Relaxed surfaces of HfIn2Y6N9 (P-31m)

Miller indices refer to the conventional cell with roughly a = 5.9 Å, c = 8.2 Å. A slab's termination, or an adsorbate's site, needn't be the most stable one. Unless it was free, the lattice is the bulk crystal's, which may come from another functional.

A (11-22) slab (5 Hf, 10 In, 45 N and 30 Y atoms), relaxed in r2SCAN:
90
Lattice="10.1631 0 0 0 10.1884 0 0 0 25.1467" pbc="T T F"
N 3.38 0 7.781
N 6.844 0 7.762
Y 1.636 1.706 7.779
Y 5.095 1.694 7.751
N 3.353 3.386 7.812
N 6.9 3.526 7.827
N 10.069 3.467 7.838
Y 1.645 5.094 7.835
Y 5.092 5.094 7.788
N 6.9 6.662 7.827
N 10.069 6.721 7.838
N 3.353 6.803 7.812
Y 1.636 8.482 7.779
Y 5.095 8.494 7.751
In 8.46 1.715 7.865
In 8.46 8.473 7.865
N 10.159 0 7.968
Hf 8.446 5.094 8.001
N 1.6 1.625 10.119
N 5.075 1.695 10.098
N 5.062 5.094 10.14
N 8.483 5.094 10.075
N 5.075 8.494 10.098
N 1.6 8.563 10.119
Y 3.371 0 10.162
Y 6.804 0 10.163
Hf 10.151 0 10.155
N 8.585 1.621 10.203
In 0.026 3.368 10.179
Y 3.369 3.382 10.171
Y 6.776 3.371 10.192
In 0.026 6.82 10.179
Y 3.369 6.806 10.171
Y 6.776 6.818 10.192
N 8.585 8.568 10.203
N 1.667 5.094 10.266
N 0.075 0 12.469
N 6.784 0 12.573
In 1.702 1.687 12.573
Y 5.064 1.698 12.577
Y 8.503 1.698 12.57
N 6.784 3.396 12.573
N 0.128 3.466 12.555
N 3.277 3.466 12.592
Hf 1.702 5.094 12.573
Y 5.076 5.094 12.588
Y 8.492 5.094 12.559
N 0.128 6.723 12.555
N 3.277 6.723 12.592
N 6.784 6.792 12.573
In 1.702 8.502 12.573
Y 5.064 8.49 12.577
Y 8.503 8.49 12.57
N 3.329 0 12.677
N 4.983 1.621 14.943
N 1.737 5.094 14.881
N 4.983 8.568 14.943
Y 0.034 0 14.984
Hf 3.417 0 14.992
Y 6.764 0 14.983
N 1.805 1.625 15.028
N 8.493 1.695 15.049
Y 0.036 3.382 14.976
In 3.379 3.368 14.968
Y 6.792 3.371 14.954
N 8.506 5.094 15.006
Y 0.036 6.806 14.976
In 3.379 6.82 14.968
Y 6.792 6.818 14.954
N 8.493 8.494 15.049
N 1.805 8.563 15.028
N 5.085 5.094 15.072
Hf 5.122 5.094 17.146
N 3.409 0 17.178
In 5.108 1.715 17.282
N 0.052 3.386 17.334
N 3.499 3.467 17.308
N 6.668 3.526 17.32
Y 1.759 5.094 17.311
N 3.499 6.721 17.308
N 6.668 6.662 17.32
N 0.052 6.803 17.334
In 5.108 8.473 17.282
N 0.025 0 17.366
N 6.723 0 17.385
Y 1.769 1.706 17.368
Y 8.472 1.694 17.396
Y 8.476 5.094 17.359
Y 1.769 8.482 17.368
Y 8.472 8.494 17.396

A (11-21) slab (4 Hf, 8 In, 36 N and 24 Y atoms), relaxed in r2SCAN with the first 30 atoms held:
72
Lattice="10.1631 0 0 -5.0562 8.8161 0 0 0 26.7495" pbc="T T F"
In 3.405 1.953 11.36
In 5.107 4.891 11.36
Hf -3.354 7.83 11.36
N -2.847 5.662 11.813
N -1.221 8.469 11.813
N 5.613 2.636 11.937
Y 6.201 0.326 12.289
Y 7.909 3.275 12.289
Y -0.552 6.207 12.299
N 8.486 0.971 12.746
N 0.025 3.91 12.746
N 1.728 6.849 12.746
Y 0.608 1.617 13.203
Y 2.304 4.552 13.194
Y 4.007 7.484 13.203
N -3.86 8.123 13.556
N 2.974 2.29 13.679
N 4.6 5.097 13.679
Hf 5.107 2.929 14.132
In -3.354 5.868 14.132
In -1.652 8.806 14.132
N 5.613 0.761 14.585
N 7.24 3.568 14.585
N -1.145 6.55 14.708
Y 7.909 1.306 15.071
Y -0.558 4.241 15.061
Y 1.151 7.19 15.061
N 0.025 1.948 15.518
N 1.728 4.886 15.518
N 3.43 7.825 15.518
Y 1.013 5.3 7.618
In 1.914 1.109 8.006
In 5.097 6.604 8.006
N 1.529 3.363 8.234
N 2.95 5.817 8.234
Hf 3.485 3.869 8.923
N 4.027 1.739 9.148
N 5.601 4.458 9.148
Y 6.245 2.27 9.545
Y -2.389 5.281 9.512
N -2.674 7.436 9.487
Y -0.663 8.261 9.512
N 0.07 5.846 9.65
N 6.759 0.043 10.092
N 8.433 2.931 10.092
Y 0.531 3.472 10.294
Y 2.359 6.629 10.294
Y 9.076 0.63 10.401
N 2.879 4.22 10.884
N 1.105 1.217 10.993
N 4.601 7.252 10.993
Y -4.411 8.442 15.96
Y 2.362 2.592 16.085
Y 4.034 5.478 16.085
N 4.654 3.191 16.216
N 2.9 0.286 16.572
N 6.301 6.158 16.572
In 5.149 0.962 16.789
In 6.834 3.871 16.789
Hf -1.583 6.804 17.24
N -1.109 4.651 17.328
N 0.52 7.464 17.328
N 7.255 1.685 17.358
Y -0.614 2.342 17.835
Y 2.769 8.183 17.835
Y 1.285 5.143 17.925
N 0.001 -0.001 18.241
N 1.512 2.853 18.184
N 3.384 6.085 18.184
Y 2.134 0.657 18.76
Y 5.599 6.638 18.76
N -2.468 7.317 18.974

A (11-23) slab (6 Hf, 12 In, 54 N and 36 Y atoms), relaxed in r2SCAN with the first 39 atoms held:
108
Lattice="10.1884 0 0 -5.0942 12.1053 0 0 0 27.2919" pbc="T T F"
N 3.472 7.994 11.587
N 6.717 7.994 11.587
N 0 8.09 11.677
In -1.698 6.431 11.883
In 1.698 6.431 11.883
Hf 5.094 6.431 11.883
N 0 4.773 12.09
N 3.472 4.868 12.179
N 6.717 4.868 12.179
Y 1.704 3.13 12.539
Y 5.094 3.122 12.532
Y 8.484 3.13 12.539
N 0 1.45 12.89
N 3.396 1.45 12.89
N 6.792 1.45 12.89
Y -3.39 11.876 13.241
Y 0 11.884 13.248
Y 3.39 11.876 13.241
N -1.622 10.138 13.601
N 1.622 10.138 13.601
N 5.094 10.234 13.691
In -3.396 8.575 13.897
Hf 0 8.575 13.897
In 3.396 8.575 13.897
N 5.094 6.916 14.103
N -1.622 7.012 14.193
N 1.622 7.012 14.193
Y 0 5.266 14.546
Y 3.39 5.274 14.553
Y 6.798 5.274 14.553
N 1.698 3.594 14.904
N 5.094 3.594 14.904
N 8.49 3.594 14.904
Y 0 1.922 15.262
Y 3.39 1.915 15.255
Y 6.798 1.915 15.255
N 1.622 0.176 15.615
N 8.566 0.176 15.615
N 5.094 0.272 15.704
In 1.885 2.687 7.649
In 8.303 2.687 7.649
N 0 3.616 7.867
Hf 5.094 1.768 8.012
N 0 0.228 8.247
N 3.626 0.411 8.276
N 6.562 0.411 8.276
Y -3.407 10.955 8.456
Y 3.407 10.955 8.456
Y 0 10.776 8.584
N 5.094 9.188 8.926
N -1.7 9.157 8.971
N 1.7 9.157 8.971
Y 3.393 7.567 9.219
Y 6.795 7.567 9.219
Y 0 7.553 9.281
N -1.639 5.9 9.635
N 1.639 5.9 9.635
Hf 0 4.356 9.734
N 5.094 5.946 9.728
N 5.094 2.594 9.917
In 3.352 4.374 9.903
In 6.837 4.374 9.903
N 1.719 2.747 10.233
N 8.469 2.747 10.233
Y 0 1.087 10.302
Y 3.332 0.972 10.514
Y 6.856 0.972 10.514
N -3.379 11.399 10.828
N 3.379 11.399 10.828
N 0 11.35 10.917
Y -1.72 9.715 11.235
Y 1.72 9.715 11.235
Y 5.094 9.762 11.19
In -1.727 10.678 15.918
In 1.727 10.678 15.918
Hf 5.094 10.724 15.925
N 0 9.059 16.145
N -3.473 9.174 16.244
N 3.473 9.174 16.244
Y -1.689 7.36 16.615
Y 1.689 7.36 16.615
Y 5.094 7.403 16.647
N 0 5.745 16.95
N 3.431 5.765 16.963
N 6.757 5.765 16.963
Y 5.094 3.995 17.308
N 3.551 2.241 17.541
N 6.637 2.241 17.541
N 0 2.227 17.62
Y 1.709 3.989 17.592
Y 8.479 3.989 17.592
Hf 5.094 0.716 17.737
In 1.705 0.734 17.83
In 8.483 0.734 17.83
N 5.094 11.197 18.046
N -1.639 11.31 18.185
N 1.639 11.31 18.185
Y 0 9.59 18.534
Y -3.391 9.673 18.563
Y 3.391 9.673 18.563
N -1.726 8.061 18.845
N 1.726 8.061 18.845
N 5.094 8.056 18.887
Y 0 6.212 19.404
Y 3.284 6.45 19.36
Y 6.904 6.45 19.36
N -1.792 4.974 19.5
N 1.792 4.974 19.5
